Relaxed structures from a DFT study of the etch step *In + *PH + HCl(g) + H2O(g) → *In-Cl + *PH-H + H2O(g) (HCl splitting its H-Cl bond over In and PH, with H2O as the proton's relay) on InP(100)-(2×2), ending in P dimers with one H each

They can include metastable forms and reference structures, such as a clean host or a free molecule. Learned potentials proposed many of the starting structures, and made any amorphous part.

A slab (ClH11In32OP40), relaxed in r2SCAN+rVV10 with the first 36 atoms held:
85
Lattice="11.7716 0 0 0 11.7716 0 0 0 30" pbc="T T F"
H 9.888 3.954 6
H 4.827 4.875 6
H 4.002 9.84 6
H 10.712 10.761 6
P 0.841 0.858 6.992
P 7.988 2.084 6.992
P 6.727 6.744 6.992
P 2.102 7.97 6.992
P 9.548 3.659 7.342
P 5.167 5.169 7.342
P 3.662 9.545 7.342
P 11.052 11.055 7.342
In 8.865 0.208 8.516
In 11.735 2.735 8.516
In 6.096 2.969 8.502
In 8.619 5.86 8.502
In 2.979 6.093 8.516
In 5.849 8.621 8.516
In 0.21 8.854 8.502
In 2.733 11.746 8.502
P 4.414 1.471 9.81
P 10.3 7.357 9.81
P 1.471 4.414 9.851
P 7.357 10.3 9.851
P 7.357 4.414 10.139
P 1.471 10.3 10.139
P 10.3 1.471 10.177
P 4.414 7.357 10.177
In 0 0 11.48
In 5.886 0 11.48
In 2.943 2.943 11.48
In 8.829 2.943 11.48
In 0 5.886 11.48
In 5.886 5.886 11.48
In 2.943 8.829 11.48
In 8.829 8.829 11.48
P 4.464 4.346 12.943
P 10.25 4.483 12.943
P 10.353 10.232 12.948
P 1.541 1.418 12.961
P 7.287 1.523 12.954
P 7.426 7.307 12.955
P 1.403 7.411 12.959
P 4.363 10.366 12.951
In 0.001 2.959 14.255
In 2.939 5.87 14.254
In 5.883 8.834 14.258
In 8.826 11.759 14.251
In 2.975 0.009 14.592
In 5.861 2.941 14.58
In 8.849 5.886 14.577
In 11.746 8.824 14.587
P 10.278 1.492 15.632
P 4.447 7.314 15.641
P 1.465 4.421 15.663
P 7.346 10.309 15.657
P 7.368 4.405 16.108
P 1.472 10.301 16.128
P 4.417 1.484 16.182
P 10.299 7.348 16.173
In 11.711 0.268 17.325
In 3.006 8.56 17.308
In 8.623 8.93 17.344
In 8.877 2.714 17.392
In 2.687 3.015 17.376
In 0.239 5.811 17.389
In 5.838 6.052 17.399
In 6.158 11.741 17.378
P 11.045 3.654 18.549
P 3.64 5.182 18.549
P 5.13 9.582 18.5
P 9.577 11.058 18.521
P 6.703 8.034 18.804
P 8.015 0.836 18.917
P 0.838 2.091 18.892
P 2.093 6.756 18.89
Cl 7.03 4.251 19.828
H 4.806 9.873 19.848
H 10.704 3.966 19.886
H 3.955 4.833 19.883
H 9.921 10.713 19.85
H 6.664 5.376 20.747
H 6.484 7.123 20.71
O 6.358 6.414 21.421
H 5.408 6.381 21.59

A slab (ClH9In32P40), relaxed in r2SCAN+rVV10 with the first 36 atoms held:
82
Lattice="11.7716 0 0 0 11.7716 0 0 0 30" pbc="T T F"
H 9.888 3.954 6
H 4.827 4.875 6
H 4.002 9.84 6
H 10.712 10.761 6
P 0.841 0.858 6.992
P 7.988 2.084 6.992
P 6.727 6.744 6.992
P 2.102 7.97 6.992
P 9.548 3.659 7.342
P 5.167 5.169 7.342
P 3.662 9.545 7.342
P 11.052 11.055 7.342
In 8.865 0.208 8.516
In 11.735 2.735 8.516
In 6.096 2.969 8.502
In 8.619 5.86 8.502
In 2.979 6.093 8.516
In 5.849 8.621 8.516
In 0.21 8.854 8.502
In 2.733 11.746 8.502
P 4.414 1.471 9.81
P 10.3 7.357 9.81
P 1.471 4.414 9.851
P 7.357 10.3 9.851
P 7.357 4.414 10.139
P 1.471 10.3 10.139
P 10.3 1.471 10.177
P 4.414 7.357 10.177
In 0 0 11.48
In 5.886 0 11.48
In 2.943 2.943 11.48
In 8.829 2.943 11.48
In 0 5.886 11.48
In 5.886 5.886 11.48
In 2.943 8.829 11.48
In 8.829 8.829 11.48
P 10.274 4.471 12.943
P 10.35 10.234 12.943
P 4.373 10.344 12.94
P 1.523 1.456 12.963
P 7.294 1.519 12.952
P 4.466 4.346 12.959
P 7.389 7.32 12.961
P 1.4 7.412 12.961
In 0.045 3.021 14.322
In 2.934 5.871 14.256
In 5.838 8.813 14.316
In 8.82 11.749 14.255
In 8.86 5.899 14.524
In 2.959 11.767 14.522
In 5.87 2.923 14.582
In 11.737 8.833 14.593
P 10.318 1.474 15.615
P 4.333 7.333 15.736
P 7.354 10.28 15.664
P 1.497 4.504 15.785
P 4.444 1.392 16.118
P 7.426 4.384 16.073
P 10.257 7.346 16.12
P 1.483 10.339 16.073
In 11.722 0.237 17.327
In 2.724 2.886 17.281
In 5.933 6.103 17.26
In 8.929 2.677 17.351
In 2.918 8.629 17.438
In 8.583 8.869 17.369
In 6.147 11.663 17.396
In 0.182 5.903 17.476
Cl 4.394 4.437 18.536
P 9.573 11.034 18.517
P 11.09 3.655 18.561
P 5.15 9.493 18.561
P 8.018 0.829 18.893
P 0.888 2.095 18.878
P 6.709 7.923 18.886
P 1.16 7.675 18.989
H 9.926 10.711 19.848
H 10.745 3.916 19.909
H 4.857 9.803 19.911
H 1.963 5.293 20.317
P 2.41 6.629 20.504
H 1.5 6.858 21.574

A slab (ClH9In32P40), relaxed in r2SCAN+rVV10 with the first 36 atoms held:
82
Lattice="11.7716 0 0 0 11.7716 0 0 0 30" pbc="T T F"
H 9.888 3.954 6
H 4.827 4.875 6
H 4.002 9.84 6
H 10.712 10.761 6
P 0.841 0.858 6.992
P 7.988 2.084 6.992
P 6.727 6.744 6.992
P 2.102 7.97 6.992
P 9.548 3.659 7.342
P 5.167 5.169 7.342
P 3.662 9.545 7.342
P 11.052 11.055 7.342
In 8.865 0.208 8.516
In 11.735 2.735 8.516
In 6.096 2.969 8.502
In 8.619 5.86 8.502
In 2.979 6.093 8.516
In 5.849 8.621 8.516
In 0.21 8.854 8.502
In 2.733 11.746 8.502
P 4.414 1.471 9.81
P 10.3 7.357 9.81
P 1.471 4.414 9.851
P 7.357 10.3 9.851
P 7.357 4.414 10.139
P 1.471 10.3 10.139
P 10.3 1.471 10.177
P 4.414 7.357 10.177
In 0 0 11.48
In 5.886 0 11.48
In 2.943 2.943 11.48
In 8.829 2.943 11.48
In 0 5.886 11.48
In 5.886 5.886 11.48
In 2.943 8.829 11.48
In 8.829 8.829 11.48
P 10.275 4.469 12.942
P 10.354 10.231 12.942
P 4.374 10.341 12.941
P 1.526 1.455 12.964
P 7.296 1.517 12.951
P 4.467 4.345 12.958
P 7.389 7.32 12.96
P 1.401 7.411 12.96
In 0.049 3.02 14.322
In 2.935 5.871 14.256
In 5.842 8.813 14.319
In 8.826 11.748 14.253
In 8.861 5.897 14.519
In 2.961 11.764 14.525
In 5.872 2.921 14.581
In 11.74 8.83 14.594
P 10.322 1.474 15.613
P 4.334 7.335 15.735
P 7.355 10.285 15.662
P 1.496 4.507 15.784
P 4.444 1.393 16.117
P 7.429 4.383 16.068
P 10.254 7.345 16.115
P 1.486 10.334 16.076
In 11.727 0.238 17.326
In 8.929 2.675 17.348
In 2.726 2.891 17.28
In 5.94 6.105 17.252
In 2.922 8.624 17.447
In 8.584 8.871 17.365
In 6.148 11.665 17.396
In 0.177 5.905 17.477
Cl 4.404 4.439 18.533
P 9.575 11.035 18.516
P 11.09 3.655 18.559
P 5.157 9.492 18.561
P 8.019 0.829 18.89
P 0.89 2.097 18.876
P 6.714 7.92 18.882
P 1.156 7.674 18.988
H 9.928 10.714 19.847
H 10.743 3.913 19.906
H 4.868 9.804 19.911
H 2.035 5.27 20.244
P 2.37 6.622 20.523
H 1.384 6.733 21.542

A slab (ClH9In32P40), relaxed in r2SCAN+rVV10 with the first 36 atoms held:
82
Lattice="11.7716 0 0 0 11.7716 0 0 0 30" pbc="T T F"
H 9.888 3.954 6
H 4.827 4.875 6
H 4.002 9.84 6
H 10.712 10.761 6
P 0.841 0.858 6.992
P 7.988 2.084 6.992
P 6.727 6.744 6.992
P 2.102 7.97 6.992
P 9.548 3.659 7.342
P 5.167 5.169 7.342
P 3.662 9.545 7.342
P 11.052 11.055 7.342
In 8.865 0.208 8.516
In 11.735 2.735 8.516
In 6.096 2.969 8.502
In 8.619 5.86 8.502
In 2.979 6.093 8.516
In 5.849 8.621 8.516
In 0.21 8.854 8.502
In 2.733 11.746 8.502
P 4.414 1.471 9.81
P 10.3 7.357 9.81
P 1.471 4.414 9.851
P 7.357 10.3 9.851
P 7.357 4.414 10.139
P 1.471 10.3 10.139
P 10.3 1.471 10.177
P 4.414 7.357 10.177
In 0 0 11.48
In 5.886 0 11.48
In 2.943 2.943 11.48
In 8.829 2.943 11.48
In 0 5.886 11.48
In 5.886 5.886 11.48
In 2.943 8.829 11.48
In 8.829 8.829 11.48
P 10.275 4.47 12.942
P 10.353 10.23 12.942
P 4.375 10.342 12.941
P 1.524 1.456 12.962
P 7.296 1.516 12.952
P 4.468 4.346 12.959
P 7.391 7.319 12.963
P 1.401 7.411 12.961
In 0.045 3.018 14.322
In 2.931 5.866 14.257
In 5.84 8.811 14.319
In 8.825 11.746 14.254
In 8.866 5.899 14.526
In 2.964 11.769 14.52
In 5.874 2.922 14.581
In 11.737 8.826 14.594
P 10.317 1.474 15.614
P 4.326 7.336 15.737
P 7.355 10.28 15.664
P 1.495 4.5 15.783
P 4.444 1.396 16.117
P 7.431 4.384 16.069
P 10.263 7.341 16.126
P 1.481 10.344 16.066
In 5.935 6.102 17.247
In 11.726 0.243 17.327
In 2.722 2.888 17.286
In 8.936 2.681 17.355
In 2.924 8.653 17.437
In 8.588 8.869 17.367
In 6.153 11.674 17.39
In 0.204 5.91 17.489
Cl 4.404 4.438 18.533
P 9.575 11.036 18.518
P 11.095 3.658 18.561
P 5.161 9.499 18.561
P 8.02 0.832 18.891
P 0.889 2.093 18.882
P 6.71 7.918 18.879
P 1.18 7.693 18.992
H 9.928 10.716 19.85
H 10.748 3.91 19.91
H 4.871 9.812 19.911
H 3.613 6.895 20.246
P 2.275 6.496 20.514
H 2.12 7.462 21.547

A slab (ClH9In32P40), relaxed in r2SCAN+rVV10 with the first 36 atoms held:
82
Lattice="11.7716 0 0 0 11.7716 0 0 0 30" pbc="T T F"
H 9.888 3.954 6
H 4.827 4.875 6
H 4.002 9.84 6
H 10.712 10.761 6
P 0.841 0.858 6.992
P 7.988 2.084 6.992
P 6.727 6.744 6.992
P 2.102 7.97 6.992
P 9.548 3.659 7.342
P 5.167 5.169 7.342
P 3.662 9.545 7.342
P 11.052 11.055 7.342
In 8.865 0.208 8.516
In 11.735 2.735 8.516
In 6.096 2.969 8.502
In 8.619 5.86 8.502
In 2.979 6.093 8.516
In 5.849 8.621 8.516
In 0.21 8.854 8.502
In 2.733 11.746 8.502
P 4.414 1.471 9.81
P 10.3 7.357 9.81
P 1.471 4.414 9.851
P 7.357 10.3 9.851
P 7.357 4.414 10.139
P 1.471 10.3 10.139
P 10.3 1.471 10.177
P 4.414 7.357 10.177
In 0 0 11.48
In 5.886 0 11.48
In 2.943 2.943 11.48
In 8.829 2.943 11.48
In 0 5.886 11.48
In 5.886 5.886 11.48
In 2.943 8.829 11.48
In 8.829 8.829 11.48
P 10.273 4.471 12.942
P 10.354 10.23 12.942
P 4.376 10.341 12.94
P 1.524 1.458 12.961
P 7.296 1.516 12.952
P 4.467 4.346 12.958
P 7.391 7.318 12.963
P 1.401 7.411 12.96
In 0.044 3.019 14.321
In 2.932 5.867 14.256
In 5.84 8.81 14.32
In 8.824 11.745 14.254
In 8.867 5.9 14.528
In 2.963 11.77 14.516
In 5.874 2.923 14.581
In 11.736 8.825 14.594
P 10.315 1.476 15.613
P 4.324 7.338 15.737
P 7.357 10.278 15.663
P 1.496 4.5 15.782
P 4.446 1.394 16.114
P 7.429 4.385 16.07
P 10.268 7.338 16.13
P 1.48 10.347 16.062
In 5.931 6.103 17.248
In 11.724 0.243 17.324
In 2.721 2.883 17.281
In 8.934 2.681 17.355
In 2.925 8.661 17.434
In 8.588 8.867 17.368
In 6.156 11.673 17.389
In 0.207 5.901 17.497
Cl 4.395 4.438 18.532
P 9.575 11.036 18.517
P 11.096 3.654 18.562
P 5.161 9.501 18.559
P 8.02 0.831 18.891
P 0.89 2.09 18.88
P 6.707 7.918 18.88
P 1.176 7.697 18.983
H 9.93 10.719 19.849
H 10.751 3.909 19.911
H 4.868 9.814 19.907
H 3.601 6.826 20.22
P 2.249 6.546 20.55
H 2.188 7.586 21.519

A slab (ClH9In32P40), relaxed in r2SCAN+rVV10 with the first 36 atoms held:
82
Lattice="11.7716 0 0 0 11.7716 0 0 0 30" pbc="T T F"
H 9.888 3.954 6
H 4.827 4.875 6
H 4.002 9.84 6
H 10.712 10.761 6
P 0.841 0.858 6.992
P 7.988 2.084 6.992
P 6.727 6.744 6.992
P 2.102 7.97 6.992
P 9.548 3.659 7.342
P 5.167 5.169 7.342
P 3.662 9.545 7.342
P 11.052 11.055 7.342
In 8.865 0.208 8.516
In 11.735 2.735 8.516
In 6.096 2.969 8.502
In 8.619 5.86 8.502
In 2.979 6.093 8.516
In 5.849 8.621 8.516
In 0.21 8.854 8.502
In 2.733 11.746 8.502
P 4.414 1.471 9.81
P 10.3 7.357 9.81
P 1.471 4.414 9.851
P 7.357 10.3 9.851
P 7.357 4.414 10.139
P 1.471 10.3 10.139
P 10.3 1.471 10.177
P 4.414 7.357 10.177
In 0 0 11.48
In 5.886 0 11.48
In 2.943 2.943 11.48
In 8.829 2.943 11.48
In 0 5.886 11.48
In 5.886 5.886 11.48
In 2.943 8.829 11.48
In 8.829 8.829 11.48
P 10.275 4.471 12.943
P 10.351 10.232 12.942
P 4.375 10.342 12.94
P 1.522 1.458 12.961
P 7.294 1.518 12.951
P 4.467 4.346 12.959
P 7.391 7.318 12.963
P 1.4 7.412 12.961
In 0.045 3.02 14.325
In 2.931 5.867 14.255
In 5.838 8.81 14.318
In 8.821 11.746 14.254
In 2.963 0 14.516
In 8.868 5.9 14.528
In 5.872 2.924 14.581
In 11.735 8.829 14.594
P 10.314 1.476 15.613
P 4.324 7.336 15.738
P 7.354 10.278 15.663
P 1.497 4.501 15.785
P 4.444 1.394 16.115
P 7.43 4.385 16.07
P 10.267 7.341 16.13
P 1.478 10.349 16.062
In 5.93 6.099 17.249
In 11.721 0.244 17.326
In 2.722 2.885 17.284
In 8.934 2.681 17.356
In 2.919 8.659 17.431
In 8.586 8.867 17.366
In 6.153 11.672 17.39
In 0.206 5.907 17.496
Cl 4.406 4.428 18.53
P 9.573 11.034 18.517
P 11.095 3.656 18.563
P 5.154 9.502 18.56
P 8.018 0.831 18.892
P 0.889 2.092 18.88
P 6.704 7.92 18.876
P 1.184 7.694 18.992
H 9.926 10.714 19.849
H 10.75 3.91 19.911
H 4.864 9.811 19.911
H 3.639 6.867 20.187
P 2.3 6.52 20.514
H 2.207 7.524 21.518
